Relaxed structures from a DFT study of a Ge dangling bond (backed by two Ge and one Si) near the interface of SiO2 on relaxed Si0.25Ge0.75(001)

They can include metastable forms and reference structures, such as a clean host or a free molecule. Learned potentials proposed many of the starting structures, and made any amorphous part.

A periodic cell (Ge70H3O72Si66, charge -1), relaxed in r2SCAN:
211
Lattice="11.2212 0 0 0 11.2212 0 0.0683 0.5976 30.4881" pbc="T T T"
O 10.64 5.552 0.131
Ge 1.965 7.703 0.26
O 11.126 0.328 0.365
O 3.591 11.141 0.443
Ge 6.687 1.177 0.511
O 5.407 9.311 0.459
Si 4.778 4.829 0.729
Si 6.678 6.376 0.737
Si 0.969 1.486 0.82
Si 10.1 10.352 0.836
Si 9.669 4.507 0.894
Si 5.868 8.364 1.72
Si 2.761 0.364 1.819
Ge 2.834 5.874 1.75
Ge 0.178 8.582 1.833
Ge 5.67 2.941 1.929
Ge 8.351 0.171 2.034
Ge 11.061 3.038 2.126
Ge 8.326 5.756 2.323
Ge 4.262 7.227 3.244
Ge 4.173 1.601 3.324
Ge 1.491 4.424 3.302
Ge 7.045 9.811 3.321
Ge 1.557 9.994 3.277
Ge 9.893 7.3 3.374
Ge 9.712 1.589 3.516
Ge 7.023 4.194 3.582
Ge 0.041 0.119 4.729
Si 2.825 3.006 4.745
Ge 0.032 5.782 4.741
Si 2.912 8.613 4.714
Ge 5.585 11.3 4.682
Ge 5.561 5.746 4.767
Si 8.49 8.601 4.806
Si 8.441 2.938 4.984
Ge 1.437 1.585 6.117
Ge 1.47 7.217 6.101
Ge 7.063 7.162 6.122
Si 4.223 9.96 6.139
Ge 6.997 1.484 6.18
Si 4.18 4.358 6.16
Si 9.869 4.385 6.186
Si 9.855 9.975 6.16
Ge 2.844 0.147 7.532
Ge 5.589 2.955 7.544
Ge 2.82 5.77 7.546
Ge 0.03 8.587 7.546
Ge 5.633 8.587 7.523
Ge 0.032 2.979 7.553
Ge 8.459 5.761 7.562
Ge 8.462 11.339 7.571
Ge 4.202 1.571 8.999
Ge 9.842 1.574 8.982
Ge 7.052 4.329 8.973
Ge 1.44 4.356 8.992
Ge 4.222 7.192 8.963
Ge 9.83 7.192 8.992
Ge 7.05 9.946 8.988
Ge 1.453 9.965 8.99
Si 2.844 2.991 10.39
Si 8.47 2.966 10.376
Ge 5.609 5.748 10.365
Ge 11.214 5.735 10.392
Si 2.857 8.579 10.384
Si 8.433 8.584 10.385
Ge 0.023 11.37 10.404
Ge 5.636 11.371 10.394
Ge 1.449 7.151 11.749
Si 9.805 9.958 11.733
Ge 1.462 1.606 11.789
Ge 7.082 1.594 11.78
Si 9.819 4.326 11.773
Si 4.212 4.363 11.76
Ge 7.028 7.176 11.76
Si 4.237 9.958 11.751
Ge 8.422 5.723 13.14
Ge 11.18 8.54 13.082
Ge 2.904 11.382 13.147
Ge 5.655 3.05 13.153
Ge 11.241 3.004 13.211
Ge 2.824 5.711 13.197
Ge 5.588 8.568 13.184
Ge 8.483 11.362 13.178
Ge 1.388 9.954 14.415
Ge 4.339 1.604 14.575
Ge 9.841 1.597 14.63
Ge 9.833 7.09 14.551
Ge 4.137 7.184 14.629
Ge 7.085 9.918 14.576
Ge 1.446 4.339 14.724
Ge 6.997 4.457 14.677
Si 8.51 8.529 15.935
Si 2.661 8.592 15.916
Si 2.883 2.87 16.045
Si 8.426 3.017 15.983
Ge 0.083 11.345 15.954
Ge 5.759 11.365 15.997
Ge 11.241 5.818 16.133
Ge 5.564 5.92 16.138
Ge 3.77 10.367 17.028
Si 2.042 0.857 17.128
Si 10.312 9.514 17.119
Si 7.218 1.55 17.341
Si 0.835 7.834 17.262
Si 4.267 4.297 17.381
Si 7.057 7.39 17.426
Ge 9.898 4.209 17.484
H 10.916 3.167 17.974
O 8.423 0.908 18.296
O 7.735 6.28 18.396
Si 5.553 2.671 18.541
O 3.303 5.08 18.507
O 6.488 8.554 18.459
H 3.968 10.011 18.499
O 9.902 9.95 18.662
O 1.867 0.801 18.791
O 1.032 7.706 18.914
O 4.372 1.611 18.98
Si 8.882 5.506 19.228
Si 9.013 11.09 19.389
Si 2.936 1.587 19.724
O 0.894 5.219 19.658
Si 2.386 4.625 19.765
O 9.948 6.615 19.771
O 2.28 3.042 19.856
O 6.23 3.183 19.923
Si 0.328 6.705 19.976
Si 6.654 9.161 19.954
O 7.711 10.378 20.048
O 9.963 0.631 20.483
O 8.158 4.84 20.526
O 5.213 9.697 20.499
Si 6.71 4.278 20.992
O 5.581 5.437 21.034
O 7.144 8.001 20.994
O 3.201 0.999 21.19
O 2.985 5.123 21.17
O 3.96 7.516 21.264
O 0.667 7.149 21.486
Si 4.223 5.983 21.707
Si 4.419 8.993 21.737
Si 10.564 11.483 21.957
O 3.13 9.833 22.206
O 10.063 9.966 22.169
O 0.957 11.468 22.183
O 6.841 3.515 22.395
Si 2.564 11.351 22.384
Si 6.939 7.982 22.606
O 5.537 8.771 22.917
O 9.927 1.26 23.052
Si 0.506 6.896 23.073
O 6.911 6.468 23.155
O 4.233 5.838 23.316
O 11.016 5.481 23.391
O 8.151 8.679 23.362
Si 9.67 9.148 23.495
O 10.757 8 23.718
O 3.102 0.652 23.817
O 1.936 6.986 23.802
Si 6.57 3.066 23.918
O 5.196 2.238 24.059
O 7.729 2.031 24.347
Si 9.34 1.964 24.387
O 9.889 3.459 24.434
Si 3.217 6.301 24.497
Si 10.155 5.012 24.683
Si 7.179 5.932 24.67
O 6.565 4.433 24.806
O 8.778 5.845 24.847
O 9.666 10.08 24.774
Si 4.092 1.386 24.88
O 2.817 5.001 25.347
O 3.932 7.391 25.442
O 9.777 1.203 25.745
O 3.199 2.438 25.707
O 6.526 7.012 25.697
O 4.783 11.583 25.941
O 11.008 5.225 26.027
Si 10.214 10.892 26.02
O 0.61 10.794 26.109
Si 3.241 3.877 26.422
Si 5.188 7.599 26.447
O 5.21 9.165 26.87
O 4.688 4.187 27.063
Si 4.51 10.598 27.222
O 9.58 10.239 27.354
O 2.9 10.479 27.354
Si 1.414 11.063 27.5
O 2.218 3.863 27.643
Si 10.77 5.159 27.627
O 1.309 1.42 27.786
O 5.016 6.706 27.781
O 9.252 5.644 27.945
O 10.96 3.617 28.151
Si 5.27 5.159 28.217
O 6.84 4.781 28.309
O 0.626 6.147 28.312
Si 1.179 2.901 28.399
O 5.047 11.18 28.65
Si 10.303 9.743 28.722
O 0.625 10.276 28.668
O 10.378 8.16 28.944
Si 8.098 5.465 29.061
O 4.56 4.947 29.648
Si 0.29 7.132 29.593
O 7.529 6.848 29.736
H 7.45 2.334 29.762
O 9.481 10.425 29.929
O 1.563 2.843 29.958
O 8.699 4.503 30.237
Si 5.111 11.346 30.292

A periodic cell (Ge70H3O72Si66, charge +1), relaxed in r2SCAN:
211
Lattice="11.2212 0 0 0 11.2212 0 0.0683 0.5976 30.4881" pbc="T T T"
O 10.565 5.571 0.076
O 11.146 0.314 0.356
O 3.557 11.096 0.442
Ge 6.661 1.163 0.494
O 5.344 9.277 0.462
Si 4.825 4.806 0.688
Si 6.698 6.381 0.71
Ge 1.462 7.235 0.66
Si 0.981 1.485 0.81
Si 10.071 10.387 0.816
Si 9.636 4.488 0.89
Si 5.897 8.368 1.712
Si 2.764 0.372 1.821
Ge 5.673 2.927 1.928
Ge 2.978 5.803 1.908
Ge 8.338 0.198 2.026
Ge 0.059 8.678 2.024
Ge 11.057 3.036 2.102
Ge 8.313 5.744 2.32
Ge 4.177 1.599 3.328
Ge 4.336 7.286 3.314
Ge 7.048 9.828 3.32
Ge 1.604 10.037 3.337
Ge 1.43 4.402 3.365
Ge 9.713 1.597 3.517
Ge 9.831 7.244 3.48
Ge 7.013 4.185 3.588
Ge 5.591 11.309 4.695
Ge 0.037 0.141 4.755
Si 2.845 3.003 4.763
Ge 5.581 5.737 4.806
Ge 0.038 5.791 4.815
Si 2.923 8.623 4.764
Si 8.461 8.629 4.845
Si 8.441 2.939 4.99
Ge 1.433 1.604 6.141
Ge 1.485 7.231 6.147
Ge 7 1.489 6.197
Si 4.18 4.363 6.187
Si 9.853 4.374 6.223
Ge 7.06 7.168 6.163
Si 4.236 9.98 6.17
Si 9.858 9.985 6.183
Ge 2.851 0.166 7.554
Ge 0.033 2.986 7.585
Ge 5.594 2.959 7.563
Ge 2.826 5.772 7.579
Ge 8.462 5.77 7.593
Ge 0.03 8.601 7.573
Ge 5.635 8.598 7.557
Ge 8.467 11.35 7.591
Ge 4.209 1.582 9.023
Ge 9.842 1.575 9.006
Ge 7.05 4.334 8.994
Ge 1.441 4.362 9.018
Ge 4.228 7.195 8.99
Ge 9.837 7.199 9.017
Ge 1.452 9.982 9.008
Ge 7.058 9.957 9.01
Si 2.848 2.997 10.409
Si 8.472 2.972 10.389
Ge 11.217 5.741 10.414
Ge 5.616 5.754 10.388
Si 2.86 8.592 10.395
Si 8.438 8.59 10.402
Ge 0.028 11.379 10.427
Ge 5.641 11.378 10.413
Si 9.808 9.964 11.75
Ge 1.467 1.614 11.807
Ge 7.086 1.603 11.798
Si 9.821 4.328 11.787
Si 4.215 4.368 11.776
Ge 1.453 7.16 11.764
Ge 7.034 7.184 11.777
Si 4.24 9.965 11.764
Ge 8.424 5.724 13.149
Ge 11.184 8.546 13.095
Ge 11.244 3.01 13.224
Ge 5.66 3.057 13.168
Ge 2.83 5.719 13.209
Ge 5.59 8.573 13.193
Ge 2.91 11.389 13.158
Ge 8.487 11.37 13.191
Ge 1.394 9.962 14.423
Ge 4.344 1.609 14.585
Ge 9.845 1.604 14.643
Ge 9.837 7.083 14.557
Ge 4.144 7.188 14.64
Ge 7.087 9.921 14.582
Ge 1.45 4.343 14.734
Ge 7.002 4.465 14.691
Si 8.511 8.525 15.928
Si 2.669 8.599 15.918
Si 8.434 3.027 15.992
Ge 0.086 11.348 15.958
Ge 5.761 11.368 16
Si 2.889 2.875 16.051
Ge 11.245 5.817 16.14
Ge 5.567 5.922 16.15
Ge 3.776 10.371 17.034
Si 2.045 0.861 17.129
Si 10.312 9.507 17.105
Si 7.222 1.553 17.339
Si 0.842 7.837 17.256
Si 4.272 4.3 17.394
Si 7.066 7.389 17.435
Ge 9.911 4.208 17.499
H 10.933 3.162 17.968
O 8.436 0.896 18.264
O 7.748 6.273 18.391
O 3.307 5.085 18.511
O 6.5 8.551 18.463
H 3.981 10.013 18.502
Si 5.56 2.668 18.551
O 9.886 9.922 18.644
O 1.868 0.805 18.787
O 1.037 7.716 18.903
O 4.372 1.614 18.982
Si 8.893 5.512 19.239
Si 9.015 11.079 19.366
Si 2.933 1.592 19.724
O 0.902 5.235 19.666
O 2.277 3.047 19.847
Si 2.389 4.63 19.772
O 9.956 6.626 19.773
O 6.249 3.173 19.927
Si 0.337 6.723 19.975
Si 6.662 9.166 19.959
O 7.707 10.392 20.037
O 9.989 0.61 20.441
O 8.17 4.839 20.533
O 5.216 9.692 20.498
Si 6.724 4.269 20.997
O 5.593 5.426 21.039
O 7.165 8.017 21.005
O 3.19 0.999 21.189
O 2.995 5.116 21.177
O 3.975 7.507 21.272
O 0.68 7.189 21.479
Si 4.236 5.975 21.71
Si 4.426 8.989 21.738
Si 10.564 11.458 21.92
O 10.046 9.947 22.147
O 3.133 9.825 22.202
O 0.95 11.443 22.184
O 6.856 3.505 22.401
Si 2.559 11.339 22.375
Si 6.947 7.992 22.615
O 5.543 8.777 22.923
O 9.896 1.235 22.994
Si 0.524 6.931 23.062
O 6.909 6.472 23.155
O 4.242 5.827 23.323
O 11.042 5.509 23.368
O 8.154 8.676 23.398
Si 9.672 9.155 23.493
O 10.772 8.021 23.731
O 3.097 0.643 23.811
O 1.952 7.014 23.798
Si 6.576 3.053 23.919
O 5.185 2.254 24.072
Si 9.325 1.965 24.311
O 9.811 3.481 24.264
O 7.712 1.987 24.352
Si 3.221 6.307 24.486
Si 10.138 4.999 24.604
Si 7.194 5.928 24.658
O 6.602 4.42 24.813
O 8.797 5.871 24.838
O 9.689 10.109 24.765
Si 4.078 1.386 24.866
O 2.79 5.015 25.343
O 3.942 7.383 25.45
O 9.857 1.269 25.679
O 3.172 2.43 25.698
O 6.543 6.989 25.711
O 4.762 11.587 25.945
O 10.977 5.073 25.982
Si 10.251 10.954 25.976
O 0.641 10.797 26.112
Si 3.214 3.875 26.393
Si 5.207 7.593 26.434
O 5.244 9.16 26.867
O 4.657 4.189 27.049
Si 4.525 10.581 27.204
O 9.599 10.363 27.343
O 2.921 10.412 27.381
Si 1.446 11.021 27.502
O 2.192 3.852 27.625
Si 10.732 5.038 27.562
O 1.356 1.368 27.845
O 5.023 6.714 27.788
O 9.239 5.565 27.936
O 10.953 3.542 28.173
Si 5.24 5.158 28.193
O 0.574 6.091 28.224
O 6.801 4.746 28.335
Si 1.199 2.864 28.398
Si 10.304 9.778 28.667
O 0.656 10.207 28.671
O 5.046 11.163 28.651
O 10.314 8.168 28.808
Si 8.075 5.42 29.047
Si 0.12 7.074 29.418
O 4.517 4.958 29.633
H 7.414 2.309 29.736
O 7.557 6.827 29.722
O 9.503 10.379 29.93
O 1.584 2.851 29.964
O 8.677 4.472 30.243
Si 5.086 11.324 30.283

A periodic cell (Ge70H3O72Si66, net moment 1 μB), relaxed in r2SCAN:
211
Lattice="11.2212 0 0 0 11.2212 0 0.0683 0.5976 30.4881" pbc="T T T"
O 10.658 5.559 0.141
Ge 1.972 7.708 0.233
O 11.129 0.328 0.379
O 3.594 11.138 0.439
Ge 6.687 1.172 0.494
O 5.409 9.308 0.453
Si 4.781 4.83 0.715
Si 6.688 6.375 0.724
Si 0.974 1.49 0.814
Si 10.101 10.351 0.828
Si 9.679 4.506 0.875
Si 5.873 8.366 1.714
Si 2.768 0.359 1.813
Ge 2.835 5.877 1.754
Ge 0.182 8.568 1.838
Ge 5.671 2.938 1.926
Ge 8.347 0.178 2.036
Ge 11.062 3.042 2.127
Ge 8.333 5.752 2.314
Ge 4.264 7.23 3.235
Ge 4.176 1.602 3.316
Ge 1.493 4.425 3.293
Ge 7.051 9.81 3.314
Ge 1.558 9.991 3.264
Ge 9.892 7.294 3.365
Ge 9.714 1.591 3.506
Ge 7.024 4.195 3.567
Ge 0.046 0.12 4.733
Si 2.831 3.007 4.748
Ge 0.038 5.782 4.75
Si 2.915 8.612 4.719
Ge 5.589 11.301 4.688
Ge 5.565 5.754 4.769
Si 8.489 8.598 4.811
Si 8.438 2.939 4.987
Ge 1.443 1.588 6.114
Ge 1.475 7.219 6.099
Ge 7.065 7.162 6.125
Si 4.226 9.961 6.138
Ge 6.999 1.483 6.179
Si 4.186 4.36 6.154
Si 9.869 4.384 6.182
Si 9.86 9.973 6.154
Ge 2.849 0.148 7.54
Ge 5.635 8.587 7.533
Ge 0.035 2.978 7.56
Ge 5.591 2.958 7.554
Ge 2.827 5.77 7.555
Ge 8.461 5.761 7.572
Ge 0.034 8.589 7.556
Ge 8.467 11.337 7.579
Ge 4.205 1.571 9.004
Ge 9.844 1.575 8.983
Ge 7.053 4.331 8.977
Ge 1.443 4.357 8.993
Ge 4.224 7.194 8.968
Ge 9.833 7.193 8.996
Ge 7.052 9.948 8.991
Ge 1.456 9.968 8.994
Si 2.846 2.991 10.398
Si 8.471 2.966 10.384
Ge 5.612 5.75 10.378
Ge 11.219 5.737 10.401
Si 2.858 8.58 10.394
Si 8.435 8.583 10.393
Ge 0.026 11.373 10.413
Ge 5.64 11.373 10.405
Si 9.806 9.96 11.737
Ge 1.464 1.608 11.796
Ge 7.083 1.597 11.788
Si 9.821 4.327 11.777
Si 4.213 4.364 11.766
Ge 1.451 7.152 11.756
Ge 7.029 7.179 11.768
Si 4.239 9.959 11.757
Ge 8.424 5.723 13.148
Ge 11.181 8.541 13.089
Ge 11.242 3.006 13.22
Ge 5.657 3.052 13.163
Ge 2.825 5.712 13.207
Ge 5.588 8.57 13.193
Ge 2.907 11.384 13.155
Ge 8.485 11.363 13.186
Ge 1.39 9.956 14.42
Ge 4.34 1.605 14.582
Ge 9.842 1.599 14.637
Ge 9.834 7.09 14.557
Ge 4.138 7.185 14.636
Ge 7.086 9.92 14.583
Ge 1.447 4.34 14.732
Ge 6.998 4.46 14.684
Si 8.51 8.529 15.939
Si 2.662 8.593 15.919
Si 2.884 2.87 16.05
Si 8.428 3.019 15.988
Ge 0.084 11.344 15.957
Ge 5.759 11.367 16.004
Ge 11.24 5.818 16.14
Ge 5.564 5.92 16.144
Ge 3.771 10.367 17.032
Si 2.042 0.857 17.131
Si 10.31 9.515 17.123
Si 7.219 1.553 17.346
Si 0.835 7.836 17.265
Si 4.267 4.298 17.387
Si 7.057 7.391 17.431
Ge 9.899 4.209 17.492
H 10.919 3.164 17.969
O 8.426 0.907 18.29
O 7.735 6.275 18.392
Si 5.551 2.669 18.549
O 3.298 5.085 18.502
O 6.487 8.555 18.458
H 3.972 10.008 18.5
O 9.899 9.949 18.662
O 1.865 0.799 18.79
O 1.032 7.708 18.912
O 4.37 1.606 18.977
Si 8.88 5.508 19.233
Si 9.011 11.091 19.391
Si 2.933 1.587 19.725
O 0.891 5.221 19.651
O 2.28 3.043 19.841
Si 2.383 4.627 19.762
O 9.947 6.62 19.766
O 6.23 3.18 19.928
Si 0.328 6.707 19.976
Si 6.651 9.163 19.956
O 7.705 10.381 20.043
O 9.961 0.632 20.482
O 8.156 4.839 20.527
O 5.207 9.696 20.496
Si 6.707 4.278 20.995
O 5.579 5.438 21.029
O 7.143 8.002 20.993
O 3.196 1.003 21.19
O 2.983 5.12 21.166
O 3.955 7.515 21.26
O 0.668 7.15 21.484
Si 4.221 5.983 21.703
Si 4.413 8.992 21.734
Si 10.559 11.482 21.957
O 3.125 9.833 22.202
O 10.056 9.964 22.167
O 0.952 11.467 22.181
O 6.838 3.518 22.399
Si 2.559 11.35 22.381
Si 6.935 7.983 22.606
O 5.532 8.769 22.915
O 9.922 1.258 23.052
Si 0.503 6.895 23.07
O 6.908 6.468 23.153
O 4.231 5.837 23.312
O 11.013 5.479 23.382
O 8.146 8.68 23.365
Si 9.665 9.146 23.492
O 10.752 7.997 23.715
O 3.097 0.651 23.815
O 1.932 6.982 23.802
Si 6.566 3.066 23.92
O 5.187 2.246 24.063
O 7.722 2.027 24.349
Si 9.332 1.963 24.384
O 9.881 3.458 24.434
Si 3.214 6.297 24.491
Si 10.152 5.011 24.673
Si 7.179 5.932 24.666
O 6.566 4.433 24.81
O 8.779 5.847 24.847
O 9.667 10.076 24.773
Si 4.086 1.384 24.875
O 2.817 4.994 25.341
O 3.929 7.384 25.442
O 9.773 1.204 25.744
O 3.191 2.426 25.714
O 6.526 7.009 25.698
O 4.779 11.578 25.934
O 11.01 5.221 26.017
Si 10.211 10.894 26.014
O 0.607 10.796 26.113
Si 3.237 3.871 26.415
Si 5.187 7.595 26.44
O 5.205 9.16 26.871
O 4.685 4.179 27.061
Si 4.506 10.593 27.21
O 9.576 10.243 27.352
O 2.898 10.478 27.362
Si 1.412 11.061 27.501
O 2.217 3.865 27.641
Si 10.77 5.157 27.612
O 1.304 1.416 27.802
O 5.016 6.704 27.781
O 9.254 5.647 27.936
O 10.959 3.621 28.154
Si 5.267 5.157 28.206
O 6.837 4.776 28.312
O 0.622 6.149 28.305
Si 1.178 2.903 28.393
O 5.048 11.176 28.642
Si 10.299 9.743 28.713
O 0.624 10.269 28.672
Si 8.098 5.465 29.044
O 10.366 8.16 28.95
O 4.558 4.947 29.644
Si 0.286 7.134 29.576
O 7.535 6.849 29.729
H 7.455 2.346 29.758
O 9.481 10.424 29.929
O 1.559 2.851 29.958
O 8.706 4.508 30.226
Si 5.109 11.339 30.276

A periodic cell (Ge70H3O72Si66, net moment 1 μB), relaxed in r2SCAN:
211
Lattice="11.2212 0 0 0 11.2212 0 0.0683 0.5976 30.4881" pbc="T T T"
O 10.575 5.548 0.086
O 11.139 0.325 0.352
O 3.566 11.114 0.441
Ge 6.669 1.168 0.502
Ge 1.697 7.453 0.474
O 5.361 9.288 0.46
Si 4.806 4.819 0.707
Si 6.689 6.38 0.72
Si 0.977 1.49 0.814
Si 10.086 10.379 0.824
Si 9.639 4.489 0.888
Si 5.885 8.367 1.716
Si 2.761 0.371 1.821
Ge 5.67 2.935 1.928
Ge 2.923 5.826 1.859
Ge 0.107 8.646 1.947
Ge 8.345 0.189 2.03
Ge 11.055 3.038 2.11
Ge 8.316 5.748 2.32
Ge 4.173 1.602 3.327
Ge 1.456 4.411 3.333
Ge 4.308 7.263 3.288
Ge 7.048 9.821 3.319
Ge 1.58 10.024 3.315
Ge 9.86 7.272 3.423
Ge 9.713 1.595 3.518
Ge 7.015 4.191 3.586
Ge 0.037 0.135 4.747
Si 2.917 8.622 4.742
Ge 5.588 11.307 4.687
Si 2.831 3.005 4.755
Ge 5.572 5.743 4.792
Ge 0.033 5.789 4.777
Si 8.475 8.614 4.824
Si 8.44 2.941 4.987
Ge 1.435 1.596 6.133
Ge 1.476 7.225 6.124
Ge 7.063 7.168 6.145
Ge 6.998 1.487 6.188
Si 4.177 4.362 6.174
Si 9.861 4.382 6.203
Si 4.23 9.973 6.155
Si 9.855 9.98 6.171
Ge 2.846 0.157 7.545
Ge 5.633 8.594 7.541
Ge 0.03 2.985 7.571
Ge 5.59 2.958 7.553
Ge 2.821 5.772 7.563
Ge 8.461 5.766 7.579
Ge 0.029 8.595 7.559
Ge 8.463 11.345 7.581
Ge 4.205 1.578 9.012
Ge 9.841 1.575 8.993
Ge 7.05 4.333 8.984
Ge 1.439 4.361 9.006
Ge 4.223 7.196 8.976
Ge 9.833 7.197 9.006
Ge 1.453 9.974 9
Ge 7.052 9.952 9
Si 2.844 2.995 10.399
Si 8.469 2.969 10.383
Ge 11.214 5.739 10.405
Ge 5.61 5.752 10.376
Si 2.856 8.585 10.391
Si 8.434 8.588 10.394
Ge 0.024 11.375 10.415
Ge 5.637 11.375 10.405
Si 9.806 9.961 11.742
Ge 1.463 1.611 11.798
Ge 7.082 1.599 11.79
Si 9.819 4.327 11.78
Si 4.212 4.367 11.768
Ge 1.45 7.156 11.758
Ge 7.029 7.18 11.768
Si 4.237 9.961 11.758
Ge 8.421 5.723 13.145
Ge 11.18 8.543 13.088
Ge 11.241 3.007 13.218
Ge 5.656 3.054 13.161
Ge 2.825 5.715 13.204
Ge 5.587 8.571 13.189
Ge 2.905 11.386 13.153
Ge 8.483 11.365 13.185
Ge 1.389 9.958 14.419
Ge 4.339 1.607 14.58
Ge 9.841 1.6 14.636
Ge 9.834 7.088 14.553
Ge 4.139 7.185 14.635
Ge 7.085 9.919 14.579
Ge 1.447 4.341 14.729
Ge 6.997 4.461 14.684
Si 8.508 8.526 15.932
Si 2.664 8.595 15.916
Si 2.884 2.872 16.049
Si 8.428 3.021 15.987
Ge 0.083 11.346 15.956
Ge 5.757 11.366 15.998
Ge 11.241 5.817 16.136
Ge 5.564 5.92 16.144
Ge 3.771 10.368 17.031
Si 2.042 0.858 17.128
Si 10.311 9.509 17.111
Si 7.218 1.55 17.339
Si 0.837 7.835 17.257
Si 4.268 4.298 17.387
Si 7.059 7.39 17.43
Ge 9.902 4.209 17.49
H 10.922 3.165 17.971
O 8.428 0.902 18.279
O 7.738 6.277 18.396
Si 5.555 2.669 18.546
O 3.304 5.083 18.509
O 6.492 8.553 18.46
H 3.972 10.012 18.501
O 9.892 9.934 18.652
O 1.865 0.803 18.789
O 1.033 7.71 18.907
O 4.371 1.61 18.981
Si 8.886 5.508 19.232
Si 9.013 11.084 19.376
Si 2.934 1.588 19.724
O 0.897 5.225 19.661
Si 2.386 4.627 19.768
O 9.95 6.62 19.772
O 2.279 3.044 19.852
O 6.237 3.175 19.926
Si 0.331 6.713 19.973
Si 6.657 9.164 19.956
O 7.708 10.385 20.043
O 9.976 0.619 20.46
O 8.163 4.837 20.528
O 5.213 9.695 20.499
Si 6.716 4.272 20.994
O 5.587 5.43 21.037
O 7.153 8.009 21
O 3.193 0.998 21.189
O 2.988 5.119 21.173
O 3.967 7.511 21.265
O 0.673 7.168 21.48
Si 4.229 5.979 21.706
Si 4.42 8.99 21.735
Si 10.562 11.468 21.936
O 3.128 9.828 22.203
O 10.053 9.952 22.155
O 0.951 11.454 22.185
O 6.85 3.509 22.398
Si 2.559 11.343 22.378
Si 6.94 7.988 22.61
O 5.537 8.773 22.92
O 9.905 1.242 23.02
Si 0.514 6.912 23.064
O 6.909 6.471 23.154
O 4.236 5.834 23.318
O 11.031 5.492 23.378
O 8.148 8.681 23.382
Si 9.669 9.15 23.491
O 10.759 8.005 23.721
O 3.098 0.645 23.814
O 1.942 7.003 23.798
Si 6.571 3.058 23.918
O 5.186 2.248 24.065
O 7.715 2.002 24.349
Si 9.327 1.961 24.345
O 9.842 3.468 24.34
Si 3.217 6.306 24.488
Si 10.144 5.002 24.639
Si 7.186 5.929 24.662
O 6.585 4.425 24.81
O 8.788 5.86 24.84
O 9.683 10.091 24.768
Si 4.082 1.387 24.871
O 2.798 5.009 25.34
O 3.936 7.388 25.444
O 9.818 1.235 25.709
O 3.18 2.434 25.699
O 6.533 6.998 25.704
O 4.769 11.588 25.944
O 10.988 5.137 26.003
Si 10.235 10.923 25.995
O 0.628 10.797 26.111
Si 3.22 3.878 26.403
Si 5.197 7.597 26.438
O 5.228 9.163 26.865
O 4.664 4.191 27.055
Si 4.518 10.589 27.212
O 9.59 10.303 27.347
O 2.911 10.44 27.37
Si 1.432 11.038 27.503
O 2.196 3.858 27.628
Si 10.743 5.087 27.592
O 1.337 1.389 27.822
O 5.016 6.713 27.784
O 9.237 5.589 27.939
O 10.953 3.571 28.166
Si 5.247 5.161 28.204
O 6.81 4.76 28.322
O 0.59 6.115 28.261
Si 1.19 2.88 28.4
Si 10.303 9.761 28.693
O 0.644 10.234 28.67
O 5.045 11.169 28.652
O 10.338 8.164 28.875
Si 8.078 5.433 29.053
Si 0.182 7.089 29.498
O 4.529 4.959 29.64
H 7.421 2.315 29.744
O 7.542 6.834 29.725
O 9.494 10.405 29.929
O 1.579 2.851 29.961
O 8.668 4.475 30.243
Si 5.094 11.333 30.289
